Relaxed crystal structures

SrGeP2 (I-42d), relaxed in r2SCAN:
{"group": "I-42d", "cell": {"a": 6.96, "c": 8.027}, "sites": [["Ge", "4a", 0, 0, 0], ["Sr", "4b", 0, 0, 0.5], ["P", "8d", 0.1668, 0.25, 0.125]]}

Sr9MgSi10P20 (I-4), relaxed in r2SCAN+rVV10:
{"group": "I-4", "cell": {"a": 15.123, "c": 7.866}, "sites": [["Mg", "2a", 0, 0, 0], ["Sr", "2d", 0, 0.5, 0.75], ["Sr", "8g", 0.4007, 0.8048, -0.0072], ["Sr", "8g", 0.0982, 0.192, 0.247], ["Si", "2b", 0, 0, 0.5], ["Si", "2c", 0, 0.5, 0.25], ["Si", "8g", 0.2962, 0.1, 0.0002], ["Si", "8g", 0.1989, 0.8978, 0.2485], ["P", "8g", 0.1761, 0.0232, 0.1017], ["P", "8g", 0.5889, 0.8343, 0.1356], ["P", "8g", 0.7844, 0.2343, 0.1263], ["P", "8g", 0.3839, 0.4282, 0.1092], ["P", "8g", 0.9886, 0.6348, 0.1318]]}

Sr2CaSi3P6 (I-42d), relaxed in r2SCAN+rVV10:
{"group": "I-42d", "cell": {"a": 6.764, "c": 23.355}, "sites": [["Ca", "4a", 0, 0, 0], ["Sr", "8c", 0, 0, 0.3307], ["Si", "4b", 0, 0, 0.5], ["Si", "8c", 0, 0, 0.1666], ["P", "8d", 0.8378, 0.25, 0.125], ["P", "16e", 0.2441, 0.3366, 0.0397]]}
